Relaxed structures from a DFT study of these cases:
- an O vacancy with added NH near the interface of amorphous Al2O3 on amorphous In3GaZn2O8
- an O vacancy near the interface of amorphous Al2O3 on amorphous In3GaZn2O8

They can include metastable forms and reference structures, such as a clean host or a free molecule. Learned potentials proposed many of the starting structures, and made any amorphous part.

A periodic cell (Al52Ga10HIn30NO157Zn20, charge +4), relaxed in HSE06:
271
Lattice="11 0 0 0 11 0 0 0 26.1985" pbc="T T T"
O 0.326 10.049 0.22
O 7.548 9.457 0.267
In 8.255 3.517 0.388
O 5.449 7.129 0.376
In 2.577 3.728 0.627
Zn 3.625 0.316 0.734
Zn 6.918 0.218 0.784
O 9.189 5.193 0.996
Ga 5.721 5.292 0.977
O 6.057 3.24 1.12
In 3.45 7.443 1.093
O 1.319 7.706 1.143
In 9.402 9.099 1.076
O 3.862 5.201 1.393
In 0.067 6.024 1.387
Zn 0.071 2.414 1.605
O 9.206 2.248 1.698
O 3.278 9.659 1.731
O 3.322 2.02 1.897
Zn 1.341 9.704 1.946
O 1.047 3.969 2.276
O 5.857 0.135 2.432
O 9.45 7.491 2.399
O 0.87 0.787 2.56
O 8.855 10.497 2.592
In 5.378 2.146 2.735
O 6.475 5.723 2.709
Zn 8.42 5.75 2.693
O 3.948 7.251 3.138
Ga 2.357 1.521 3.444
Zn 4.135 5.156 3.38
Ga 10.332 0.106 3.482
Zn 8.884 2.705 3.522
O 0.553 6.505 3.618
O 0.235 9.44 3.624
In 4.265 9.444 3.554
O 7.165 1.96 3.948
O 9.397 4.507 3.998
Ga 10.191 7.742 4.099
In 7.252 10.699 4.129
O 4.702 3.477 4.188
Zn 2.316 7.084 4.239
O 6.115 8.945 4.241
O 3.489 0.315 4.296
In 0.608 4.441 4.287
O 10.033 1.472 4.635
In 6.377 6.907 4.581
O 2.655 5.258 4.809
O 1.751 2.542 4.871
O 8.506 7.132 4.997
O 2.95 8.657 5.213
Zn 1.202 9.48 5.325
In 6.315 2.869 5.607
O 8.752 10.181 5.628
O 6.8 4.979 5.702
O 10.81 8.122 5.903
Zn 4.308 0.486 6.019
O 6.322 0.532 6.016
In 8.913 5.022 6.011
In 3.106 3.784 6.072
O 0.046 4.814 6.285
O 5.215 6.963 6.363
In 9.098 1.052 6.478
Zn 1.145 1.539 6.485
O 4.51 2.38 6.626
O 8.118 2.96 6.794
In 8.822 8.407 6.795
O 1.3 10.611 6.837
Zn 0.341 6.552 7.006
In 3.828 8.22 7.099
Zn 5.829 5.432 7.352
O 10.627 1.755 7.599
O 9.297 6.441 7.631
O 4.301 10.269 7.63
O 2.085 2.881 7.733
O 1.756 7.717 7.856
O 7.156 8.817 8.002
In 6.394 10.813 8.009
Ga 0.875 9.418 8.125
O 4.166 4.703 8.206
O 8.276 0.621 8.447
In 3.993 2.582 8.66
O 10.132 9.204 8.768
In 7.755 2.798 8.876
In 0.347 2.989 9.024
O 6.811 4.807 9.007
O 5.884 1.753 9.063
Zn 8.633 5.607 9.232
O 4.247 7.972 9.302
O 9.504 3.881 9.729
In 3.828 10.137 9.742
Zn 2.28 7.469 9.802
In 6.521 8.11 9.796
O 1.75 9.639 9.768
O 3.098 1.14 9.95
In 4.783 5.202 10.123
In 9.206 0.13 10.191
O 5.928 10.114 10.232
Ga 10.075 8.116 10.287
O 8.462 7.205 10.425
O 10.765 1.423 10.481
O 0.463 6.95 10.522
Zn 1.28 0.277 10.65
O 1.677 3.692 10.552
O 7.954 1.777 10.948
O 4.475 3.292 10.914
Zn 5.995 1.981 11.079
O 5.968 6.559 11.167
Ga 2.827 2.461 11.345
O 3.112 6.193 11.275
O 9.831 9.546 11.522
In 1.123 5.375 11.685
In 9.373 2.997 11.841
O 3.617 9.57 11.926
Zn 7.843 6.406 12.186
In 4.487 7.647 12.162
Zn 5.537 10.412 12.223
O 1.972 1.095 12.287
O 7.951 4.518 12.632
O 10.833 4.136 12.7
O 5.39 1.221 12.779
O 6.169 8.737 12.791
Ga 9.919 8.925 13.305
O 9.992 1.507 13.414
N 3.368 2.955 13.493
O 8.608 7.62 13.538
O 0.669 8.312 13.608
In 2.466 9.506 13.643
Ga 0.79 1.349 13.654
O 4.079 3.826 13.939
H 3.478 2.079 14.035
O 1.308 5.637 13.984
O 3.552 7.541 13.985
Zn 3.274 5.668 14.134
Ga 6.16 1.409 14.418
Al 7.974 4.232 14.352
Al 0.228 4.246 14.484
O 7.625 2.514 14.572
O 1.343 2.831 14.605
In 7.098 8.74 14.617
O 1.304 10.896 14.629
O 9.445 9.913 14.823
Al 0.841 7.117 14.915
O 6.593 10.718 15.04
O 9.565 4.62 15.088
In 9.182 1.089 15.306
O 7.26 5.583 15.315
O 3.14 9.41 15.656
O 10.318 7.296 15.756
O 4.089 5.817 15.924
O 5.688 7.706 15.943
Al 8.874 6.269 16.011
Al 3.735 7.723 15.981
O 5.305 1.619 16.065
O 2.018 6.947 16.164
Al 9.853 8.97 16.305
Al 1.897 10.504 16.332
Al 5.799 5.843 16.392
O 10.547 2.222 16.505
Al 1.411 2.68 16.527
O 3.038 3.575 16.47
O 0.692 4.454 16.501
O 8.194 8.197 16.572
Al 2.426 5.242 16.748
Al 6.298 0.271 16.86
O 2.135 1.131 16.884
O 8.146 0.346 16.95
O 0.354 9.697 16.961
Al 4.563 2.916 17.054
Al 9.912 3.78 17.207
O 5.8 4.189 17.195
O 8.975 5.327 17.503
Al 6.597 8.221 17.514
O 5.585 9.787 17.478
O 8.234 3.01 17.591
O 6.654 6.383 17.939
O 3.888 7.748 17.906
Al 7.371 4.507 18.03
O 2.643 10.228 18.183
Al 8.098 1.449 18.333
Al 4.147 9.399 18.419
O 4.122 2.128 18.539
O 2.494 5.372 18.492
O 6.425 1.032 18.639
Al 2.557 1.151 18.745
O 1.447 2.688 18.683
Al 0.905 9.63 18.716
O 10.285 3.593 19.05
Al 2.804 6.989 19.107
Al 1.197 4.412 19.305
O 1.402 8.02 19.252
O 6.855 8.469 19.257
O 10.221 9.143 19.293
O 0.851 0.305 19.479
O 9.359 1.004 19.455
Al 10.928 1.94 19.485
O 0.113 5.789 19.523
Al 7.253 6.757 19.701
O 7.581 4.718 19.799
Al 5.122 1.552 19.909
Al 9.484 5.067 19.935
O 8.964 6.822 20.017
Al 10.693 7.477 19.952
O 4.542 9.384 20.144
Al 9.465 10.394 20.245
O 3.395 0.817 20.416
Al 6.324 9.708 20.465
O 3.538 6.723 20.696
O 5.946 2.841 20.948
O 6.024 6.318 20.901
O 1.905 4.286 20.977
O 7.981 10.073 21.011
O 5.828 0.381 21.14
O 0.47 1.973 21.209
Al 6.211 4.581 21.305
Al 0.924 0.25 21.428
Al 3.672 10.317 21.449
O 1.941 9.806 21.461
O 9.876 4.632 21.613
O 0.11 7.456 21.676
O 10.364 10.509 21.726
Al 2.967 5.463 21.765
Al 4.941 7.461 21.777
O 6.2 8.745 22.037
Al 6.592 1.657 22.23
Al 1.361 3.086 22.152
O 4.392 4.543 22.302
Al 1.651 8.181 22.4
Al 0.092 5.78 22.539
O 3.56 8.459 22.581
O 8.212 2.323 22.681
Al 7.618 9.582 22.669
O 7.206 4.843 22.817
O 1.874 6.338 22.829
O 2.742 2.388 23.021
Al 8.859 4.136 22.991
O 4.033 10.959 23.167
O 1.012 0.438 23.36
O 0.635 4.074 23.356
Al 10.464 10.043 23.411
O 7.072 0.094 23.503
Al 4.165 3.287 23.503
O 9.015 8.919 23.49
O 5.088 6.74 23.56
O 5.588 2.248 23.651
O 9.758 5.877 23.745
Al 2.654 0.801 23.817
O 0.744 8.853 23.875
Al 6.495 5.821 24.126
Al 4.101 8.083 24.216
Al 8.585 1.548 24.25
Al 5.439 10.928 24.278
Al 9.218 7.38 24.413
O 9.862 0.351 24.567
O 9.369 3.353 24.622
O 7.496 7.152 24.783
O 5.362 9.213 24.809
Al 0.094 3.814 24.985
O 4.015 3.346 25.279
O 2.79 8.02 25.342
Al 0.549 0.577 25.364
O 2.364 0.487 25.485
O 6.447 4.657 25.465
O 7.464 1.81 25.62
Al 5.705 2.598 25.567
Al 0.983 8.403 25.623
O 5.204 0.783 25.831
O 10.237 7.745 25.798
Al 6.514 8.26 25.775
O 0.542 2.303 25.86
O 1.006 4.929 25.99

A periodic cell (Al52Ga10HIn30NO157Zn20, charge +4), relaxed in HSE06:
271
Lattice="11 0 0 0 11 0 0 0 26.1985" pbc="T T T"
O 0.318 10.03 0.22
O 7.535 9.444 0.278
In 8.243 3.512 0.375
O 5.445 7.111 0.392
In 2.554 3.72 0.608
Zn 3.62 0.299 0.732
Zn 6.912 0.211 0.783
O 9.163 5.188 1.007
Ga 5.704 5.27 0.976
O 6.03 3.231 1.124
In 3.443 7.428 1.101
In 9.392 9.097 1.072
O 1.313 7.692 1.164
O 3.841 5.193 1.381
In 0.042 6.02 1.381
Zn 0.053 2.423 1.593
O 9.19 2.245 1.692
O 3.264 9.649 1.734
O 3.304 2.017 1.883
Zn 1.327 9.688 1.943
O 1.019 3.975 2.277
O 5.837 0.12 2.431
O 9.415 7.496 2.407
O 0.844 0.775 2.53
O 8.832 10.502 2.578
In 5.347 2.132 2.726
O 6.445 5.706 2.72
Zn 8.39 5.757 2.691
O 3.946 7.245 3.147
Ga 2.326 1.504 3.405
Zn 4.115 5.165 3.357
Ga 10.311 0.11 3.458
Zn 8.866 2.719 3.504
In 4.255 9.449 3.545
O 0.526 6.516 3.628
O 0.211 9.444 3.62
O 7.144 1.97 3.922
O 9.368 4.516 4.004
Ga 10.164 7.751 4.097
In 7.237 10.694 4.108
O 4.67 3.481 4.178
Zn 2.297 7.091 4.23
O 3.481 0.329 4.273
In 0.571 4.455 4.283
O 6.093 8.946 4.258
O 10.017 1.477 4.612
In 6.337 6.905 4.575
O 1.707 2.525 4.822
O 2.623 5.26 4.782
O 8.471 7.132 4.998
O 2.935 8.668 5.199
Zn 1.176 9.47 5.321
In 6.321 2.886 5.579
O 8.736 10.178 5.604
O 6.767 4.989 5.707
In 3.111 3.72 5.94
O 10.778 8.132 5.902
Zn 4.308 0.483 5.989
O 6.319 0.535 5.988
In 8.887 5.05 6.01
O 0.018 4.822 6.299
In 9.074 1.06 6.439
Zn 1.121 1.518 6.441
O 5.191 6.975 6.37
O 4.524 2.38 6.589
O 8.121 2.98 6.76
In 8.781 8.415 6.775
O 1.323 10.61 6.82
Zn 0.325 6.573 7.006
In 3.82 8.26 7.087
Zn 5.792 5.439 7.355
O 10.619 1.696 7.59
O 2.075 2.88 7.636
O 9.282 6.477 7.63
O 4.291 10.311 7.626
O 1.743 7.761 7.848
O 7.153 8.843 8.031
In 6.378 10.823 7.981
Ga 0.88 9.463 8.14
O 4.178 4.687 8.268
O 8.245 0.645 8.389
In 3.96 2.586 8.585
In 7.752 2.817 8.839
O 10.132 9.291 8.804
In 0.331 3.032 8.925
O 5.859 1.786 9.029
O 6.819 4.822 9.002
Zn 8.63 5.638 9.234
O 4.258 8.038 9.277
O 9.493 3.89 9.652
Zn 2.323 7.504 9.768
In 6.504 8.155 9.834
O 1.755 9.696 9.782
In 3.829 10.169 9.759
O 3.093 1.191 9.925
In 9.284 0.123 10.066
In 4.858 5.175 10.146
Ga 10.075 8.159 10.308
O 5.912 10.174 10.268
O 10.79 1.468 10.444
O 1.718 3.795 10.376
O 8.467 7.238 10.427
O 0.483 7.015 10.474
Zn 1.279 0.302 10.716
O 7.99 1.733 10.868
Zn 6.041 1.828 11.005
O 4.54 3.273 11.022
Ga 2.741 2.545 11.238
O 3.14 6.22 11.208
O 5.976 6.578 11.179
O 9.862 9.592 11.528
In 1.178 5.443 11.589
In 9.379 2.947 11.772
O 3.609 9.561 11.962
Zn 7.867 6.413 12.19
In 4.468 7.6 12.231
O 1.984 1.243 12.291
Zn 5.51 10.369 12.292
O 10.872 4.139 12.465
O 7.984 4.506 12.595
O 5.521 1.202 12.79
O 6.147 8.695 12.827
N 3.856 3.238 12.944
H 4.474 2.378 12.98
Ga 9.923 8.97 13.314
O 10.047 1.6 13.443
O 8.621 7.652 13.52
O 4.339 4.139 13.621
O 0.658 8.329 13.634
Ga 0.864 1.433 13.72
In 2.465 9.476 13.691
O 1.229 5.651 13.939
O 3.495 7.488 14.02
Al 0.133 4.248 14.197
Al 7.986 4.239 14.322
Zn 3.179 5.591 14.279
Ga 6.22 1.392 14.474
O 7.662 2.525 14.595
In 7.104 8.714 14.648
O 1.347 10.937 14.632
O 1.192 2.953 14.691
O 9.463 9.949 14.836
Al 0.81 7.108 14.923
O 9.613 4.702 14.968
O 6.576 10.684 15.059
In 9.232 1.119 15.342
O 7.279 5.582 15.3
O 3.102 9.374 15.699
O 10.3 7.315 15.778
O 4.088 5.816 16.008
Al 8.913 6.214 15.992
Al 3.717 7.69 16.02
O 5.681 7.688 15.955
O 5.335 1.609 16.091
O 1.984 6.869 16.171
Al 9.834 8.991 16.328
Al 5.814 5.829 16.399
Al 1.894 10.527 16.359
O 3.029 3.581 16.452
O 10.523 2.205 16.608
Al 1.367 2.712 16.55
O 8.175 8.237 16.584
Al 6.302 0.247 16.887
O 2.102 1.16 16.91
Al 2.422 5.22 16.864
O 8.146 0.342 16.955
Al 4.553 2.909 17.047
O 0.705 4.409 16.989
O 0.347 9.711 16.974
O 5.814 4.168 17.184
Al 9.945 3.733 17.382
O 8.967 5.269 17.474
Al 6.59 8.21 17.53
O 5.571 9.769 17.486
O 8.231 2.978 17.682
O 6.664 6.37 17.948
O 3.866 7.756 17.929
Al 7.367 4.481 18.049
O 2.633 10.245 18.196
Al 8.1 1.404 18.374
Al 4.135 9.407 18.433
O 4.131 2.118 18.537
O 2.578 5.366 18.592
O 6.426 0.97 18.676
Al 0.893 9.618 18.732
Al 2.553 1.155 18.774
O 1.448 2.628 18.823
O 10.249 3.544 19.188
Al 1.168 4.403 19.232
Al 2.82 6.998 19.159
O 1.405 8.015 19.275
O 6.846 8.454 19.274
O 10.206 9.106 19.294
O 0.83 0.255 19.547
O 9.354 0.958 19.497
O 0.079 5.776 19.503
Al 10.924 1.902 19.574
Al 7.246 6.742 19.719
O 7.569 4.719 19.82
Al 5.12 1.532 19.916
Al 9.476 5.054 20.002
Al 10.689 7.452 19.965
O 8.952 6.809 20.064
O 4.537 9.379 20.157
Al 9.468 10.348 20.27
O 3.41 0.807 20.424
Al 6.319 9.694 20.482
O 3.532 6.74 20.75
O 6.014 6.309 20.922
O 5.944 2.827 20.951
O 1.847 4.302 20.982
O 7.976 10.047 21.034
O 5.821 0.365 21.172
O 0.435 1.918 21.299
Al 6.199 4.57 21.311
Al 0.905 0.203 21.473
O 1.956 9.793 21.508
Al 3.681 10.316 21.466
O 9.869 4.625 21.665
O 0.129 7.419 21.685
Al 2.943 5.445 21.767
Al 4.936 7.445 21.811
O 10.356 10.441 21.761
Al 1.352 3.08 22.148
O 6.19 8.734 22.062
Al 6.58 1.652 22.235
O 4.375 4.522 22.296
Al 1.661 8.154 22.423
Al 0.106 5.756 22.573
O 3.564 8.447 22.619
O 8.2 2.299 22.695
Al 7.615 9.559 22.689
O 7.198 4.822 22.829
O 1.886 6.32 22.871
O 2.727 2.357 23.018
Al 8.843 4.1 23.012
O 4.031 10.949 23.189
O 0.995 0.384 23.418
O 0.649 4.057 23.375
O 7.08 0.076 23.536
Al 4.146 3.267 23.496
O 9.001 8.888 23.526
Al 10.454 10.004 23.45
O 5.087 6.717 23.588
O 5.58 2.24 23.657
Al 2.644 0.78 23.834
O 9.778 5.852 23.795
O 0.728 8.804 23.895
Al 6.495 5.8 24.137
Al 4.099 8.059 24.242
Al 8.548 1.494 24.256
Al 5.435 10.905 24.292
Al 9.218 7.35 24.441
O 9.839 0.322 24.594
O 9.354 3.331 24.635
O 7.495 7.122 24.81
O 5.357 9.194 24.831
Al 0.075 3.809 24.986
O 4.001 3.336 25.274
Al 0.541 0.567 25.364
O 2.785 8.006 25.365
O 2.357 0.489 25.506
O 6.444 4.633 25.473
O 7.446 1.795 25.634
Al 5.688 2.587 25.566
Al 0.979 8.379 25.638
O 5.195 0.771 25.837
O 10.232 7.718 25.831
Al 6.511 8.238 25.788
O 0.536 2.299 25.861
O 0.985 4.926 25.995

A periodic cell (Al52Ga10HIn30NO157Zn20, charge +3, net moment 1 μB), relaxed in HSE06:
271
Lattice="11 0 0 0 11 0 0 0 26.1985" pbc="T T T"
O 0.341 10.043 0.223
O 7.552 9.445 0.277
In 8.26 3.505 0.39
O 5.447 7.118 0.376
In 2.584 3.719 0.627
Zn 3.635 0.317 0.747
Zn 6.925 0.214 0.772
O 9.209 5.176 0.989
Ga 5.726 5.28 0.978
O 6.062 3.234 1.111
In 3.456 7.434 1.111
In 9.411 9.096 1.083
O 1.327 7.699 1.157
O 3.868 5.192 1.397
In 0.083 6.012 1.401
Zn 0.084 2.407 1.609
O 9.218 2.243 1.696
O 3.292 9.651 1.733
O 3.329 2.023 1.896
Zn 1.358 9.712 1.949
O 1.065 3.959 2.283
O 5.862 0.133 2.414
O 9.471 7.478 2.394
O 0.891 0.79 2.567
O 8.871 10.501 2.581
In 5.392 2.14 2.726
O 6.507 5.721 2.683
Zn 8.445 5.737 2.689
O 3.969 7.239 3.148
Zn 4.129 5.136 3.39
Ga 10.348 0.102 3.477
Ga 2.371 1.547 3.459
Zn 8.901 2.709 3.519
O 0.576 6.497 3.62
O 0.248 9.437 3.617
In 4.276 9.45 3.559
O 7.186 1.958 3.931
O 9.429 4.505 3.994
Ga 10.209 7.733 4.094
In 7.261 10.705 4.115
O 4.737 3.474 4.16
O 6.137 8.941 4.2
O 3.497 0.322 4.287
In 0.642 4.432 4.299
Zn 2.336 7.082 4.252
In 6.389 6.903 4.543
O 10.067 1.48 4.618
O 2.678 5.259 4.828
O 1.786 2.57 4.892
O 8.519 7.131 4.976
O 2.954 8.673 5.2
Zn 1.202 9.483 5.33
In 6.314 2.872 5.585
O 8.774 10.183 5.596
O 6.824 4.983 5.664
O 10.814 8.123 5.891
Zn 4.303 0.516 6.016
O 6.313 0.519 5.97
In 8.933 5.016 6.005
In 3.105 3.862 6.191
O 0.076 4.829 6.286
O 5.221 6.973 6.307
In 9.138 1.053 6.453
Zn 1.164 1.561 6.487
O 4.512 2.4 6.614
O 8.131 2.955 6.745
In 8.825 8.405 6.766
O 1.269 10.629 6.83
Zn 0.346 6.568 7.017
In 3.856 8.24 7.078
Zn 5.846 5.449 7.303
O 10.635 1.817 7.578
O 9.309 6.446 7.615
O 4.305 10.29 7.617
O 2.113 2.836 7.772
O 1.762 7.748 7.833
O 7.164 8.8 7.97
In 6.417 10.796 7.959
O 4.162 4.718 8.112
Ga 0.891 9.443 8.14
O 8.316 0.584 8.383
In 4.026 2.544 8.676
In 7.779 2.775 8.823
O 10.145 9.224 8.787
O 6.822 4.81 8.946
O 5.936 1.69 8.972
In 0.389 2.955 9.071
Zn 8.644 5.595 9.216
O 4.29 7.983 9.222
O 9.502 3.857 9.683
Zn 2.302 7.512 9.769
In 6.521 8.096 9.775
O 1.781 9.654 9.768
In 3.874 10.118 9.755
O 3.184 1.107 10.037
In 9.262 0.082 10.12
In 4.808 5.209 10.062
O 5.965 10.087 10.239
Ga 10.081 8.099 10.293
O 8.465 7.191 10.407
O 10.799 1.383 10.465
O 1.788 3.645 10.535
O 0.475 6.942 10.469
Zn 1.363 0.305 10.698
O 4.586 3.264 10.693
O 7.984 1.725 10.866
Zn 6.031 1.912 11.008
O 3.128 6.246 11.144
O 5.964 6.562 11.145
Ga 2.98 2.469 11.45
O 9.831 9.526 11.521
In 1.228 5.367 11.583
In 9.33 2.971 11.785
O 3.625 9.505 11.943
Zn 7.832 6.409 12.177
In 4.475 7.563 12.241
Zn 5.559 10.342 12.237
O 1.978 1.118 12.346
O 10.816 4.174 12.477
O 7.95 4.505 12.603
O 5.477 1.164 12.706
O 6.149 8.666 12.84
N 3.486 3.249 13.19
O 4.271 4.286 13.29
Ga 9.915 8.922 13.308
O 9.974 1.573 13.424
O 8.609 7.612 13.535
O 0.663 8.316 13.619
Ga 0.784 1.37 13.688
In 2.46 9.514 13.658
O 1.255 5.612 13.979
O 3.48 7.493 14.029
H 3.073 2.986 14.091
Al 0.109 4.248 14.2
Al 7.941 4.232 14.325
Zn 3.254 5.579 14.277
Ga 6.106 1.415 14.388
O 7.584 2.525 14.584
In 7.107 8.742 14.644
O 1.271 10.899 14.648
O 1.105 2.894 14.685
O 9.43 9.924 14.818
Al 0.827 7.098 14.905
O 9.581 4.673 14.983
O 6.562 10.724 15.029
In 9.154 1.123 15.318
O 7.256 5.579 15.31
O 3.092 9.395 15.684
O 10.301 7.3 15.755
O 4.069 5.832 16.038
Al 8.902 6.21 15.972
Al 3.698 7.706 16.007
O 5.674 7.7 15.954
O 5.284 1.623 16.056
O 1.967 6.894 16.191
Al 9.833 8.973 16.304
Al 1.863 10.521 16.346
O 2.998 3.58 16.387
Al 5.797 5.845 16.402
Al 1.315 2.696 16.536
O 10.474 2.189 16.618
O 8.174 8.234 16.584
Al 6.276 0.272 16.841
Al 2.397 5.228 16.838
O 8.117 0.345 16.95
O 2.074 1.158 16.902
Al 4.526 2.922 17.024
O 0.682 4.401 16.973
O 0.328 9.698 16.982
O 5.787 4.179 17.188
Al 9.913 3.735 17.366
O 8.951 5.282 17.473
Al 6.582 8.226 17.518
O 5.564 9.79 17.473
O 8.203 2.99 17.678
O 3.86 7.773 17.925
Al 7.346 4.495 18.043
O 6.649 6.38 17.952
O 2.618 10.254 18.196
Al 8.078 1.411 18.36
Al 4.128 9.423 18.42
O 4.104 2.142 18.522
O 2.562 5.364 18.571
O 6.398 0.998 18.654
Al 0.883 9.62 18.732
Al 2.537 1.163 18.759
O 1.429 2.632 18.812
Al 2.812 7 19.139
O 10.232 3.553 19.177
Al 1.153 4.407 19.219
O 1.399 8.017 19.276
O 6.84 8.47 19.264
O 10.203 9.112 19.31
O 0.812 0.261 19.546
O 9.333 0.968 19.49
O 0.071 5.783 19.499
Al 10.905 1.91 19.564
Al 7.239 6.758 19.71
O 7.561 4.727 19.817
Al 5.109 1.553 19.897
Al 9.466 5.062 19.992
Al 10.684 7.459 19.966
O 8.944 6.817 20.064
O 4.531 9.396 20.147
Al 9.464 10.363 20.269
O 3.4 0.826 20.412
Al 6.313 9.708 20.471
O 3.529 6.744 20.734
O 5.939 2.84 20.944
O 6.012 6.321 20.916
O 1.842 4.307 20.972
O 7.971 10.059 21.027
O 5.814 0.381 21.155
O 0.429 1.931 21.291
Al 6.206 4.581 21.301
Al 0.902 0.216 21.47
O 1.957 9.806 21.503
Al 3.681 10.339 21.451
O 9.869 4.635 21.658
O 0.126 7.429 21.686
Al 2.941 5.451 21.753
Al 4.93 7.453 21.804
O 10.351 10.46 21.763
Al 1.35 3.089 22.143
O 6.184 8.745 22.05
Al 6.58 1.66 22.227
O 4.371 4.534 22.29
Al 1.664 8.163 22.42
Al 0.106 5.764 22.568
O 3.561 8.447 22.617
O 8.203 2.311 22.687
Al 7.61 9.567 22.681
O 7.202 4.833 22.821
O 1.885 6.325 22.859
O 2.731 2.371 23.014
Al 8.848 4.115 23.011
O 4.035 10.959 23.179
O 1.005 0.399 23.413
O 0.648 4.064 23.375
Al 10.453 10.01 23.449
O 7.074 0.085 23.518
Al 4.151 3.282 23.494
O 8.999 8.896 23.515
O 5.585 2.256 23.647
O 5.093 6.725 23.58
Al 2.652 0.794 23.832
O 9.776 5.862 23.787
O 0.736 8.818 23.892
Al 6.499 5.809 24.133
Al 4.106 8.064 24.241
Al 8.571 1.517 24.25
Al 5.438 10.913 24.285
Al 9.222 7.362 24.438
O 9.847 0.329 24.589
O 9.366 3.336 24.627
O 7.5 7.131 24.804
O 5.367 9.202 24.823
Al 0.089 3.811 24.995
O 4.012 3.344 25.272
Al 0.554 0.571 25.364
O 2.795 8.012 25.363
O 2.374 0.5 25.505
O 6.452 4.641 25.464
O 7.462 1.8 25.622
Al 5.704 2.598 25.557
Al 0.99 8.39 25.64
O 5.204 0.782 25.826
O 10.24 7.742 25.817
Al 6.519 8.248 25.787
O 0.538 2.297 25.863
O 1.013 4.921 26
